Relaxed structures: In0.1875Ga0.8125As0.6875Sb0.3125/Al0.5Ga0.5As0.375Sb0.625 on InP(001)

Each layer is strained to the substrate's lattice, and an alloy is one quasirandom cell.

A superlattice of the two layers (Al14As25Ga30In4Sb23), relaxed in r2SCAN:
96
Lattice="8.3226 0 0 0 8.3226 0 0 0 35.6697" pbc="T T T"
Ga 4.102 0.003 0.786
In 0.082 8.308 0.791
Ga 0.005 4.174 0.943
Ga 4.157 4.159 0.883
As 2.186 0.003 2.32
As 2.112 4.161 2.294
As 6.213 4.155 2.295
Sb 6.161 0.01 2.369
Ga 2.132 2.089 3.697
Ga 2.129 6.237 3.674
Ga 6.204 2.199 3.804
Ga 6.212 6.127 3.751
As 0.036 2.17 5.047
As 0.018 6.16 5.002
As 4.157 6.231 5.123
As 4.133 2.089 5.202
Ga 0.076 4.186 6.45
Ga 4.075 4.204 6.502
In 8.301 8.307 6.523
Ga 4.171 8.272 6.576
As 2.065 4.278 7.871
Sb 6.242 4.17 7.983
As 2.152 8.199 7.986
As 6.165 8.293 8.079
In 2.115 2.122 9.324
Ga 2.032 6.188 9.424
Ga 6.188 2 9.471
Ga 6.298 6.297 9.546
As 0.043 6.157 10.904
Sb 8.274 2.157 10.994
Sb 4.122 6.234 11.039
Sb 4.185 2.091 11.132
Ga 8.32 4.27 12.529
In 0.129 8.207 12.513
Ga 4.038 8.299 12.632
Ga 4.178 4.195 12.671
As 2.058 4.192 13.983
As 6.28 4.216 13.999
Sb 6.187 8.294 14.081
As 2.144 8.308 14.166
Ga 2.077 2.149 15.429
Ga 6.268 2.207 15.44
Ga 6.241 6.136 15.523
Ga 2.101 6.185 15.473
As 0.003 2.133 16.833
As 4.179 2.161 16.806
As 0.009 6.201 16.856
As 4.169 6.179 16.866
Al 4.186 0.016 18.098
Al 8.306 0.006 18.13
Ga 4.204 4.159 18.292
Al 8.268 4.165 18.269
Sb 2.096 0.006 19.684
Sb 6.233 0.005 19.744
As 6.243 4.162 19.699
Sb 2.082 4.168 19.824
Al 6.228 2.218 21.207
Al 6.238 6.108 21.207
Al 2.101 2.033 21.333
Ga 2.093 6.301 21.329
Sb 8.292 2.09 22.828
Sb 4.195 2.096 22.896
Sb 4.188 6.231 22.878
Sb 8.302 6.233 22.852
Al 8.192 0.019 24.427
Ga 0.098 4.143 24.422
Ga 4.053 4.17 24.483
Ga 4.282 8.319 24.462
Sb 2.068 0.005 25.902
As 6.262 0.025 25.936
As 2.049 4.139 25.927
Sb 6.261 4.151 25.903
Ga 6.327 6.328 27.336
Al 6.249 1.995 27.427
Ga 2.072 2.163 27.425
Ga 1.983 6.138 27.363
As 4.173 2.093 28.798
As 8.308 2.089 28.819
Sb 4.171 6.24 28.812
As 8.298 6.227 28.813
Al 8.207 4.157 30.215
Al 0.019 8.319 30.162
Al 4.126 0.119 30.259
Ga 4.277 4.07 30.272
Sb 2.086 4.143 31.696
As 6.25 4.134 31.748
Sb 2.045 0.007 31.843
Sb 6.261 0.012 31.782
Al 6.221 6.113 33.235
Al 6.245 2.197 33.275
Ga 2.11 6.173 33.327
Al 2.069 2.14 33.365
Sb 8.314 6.103 34.837
Sb 4.173 2.118 34.92
Sb 8.301 2.222 34.895
Sb 4.175 6.206 34.917
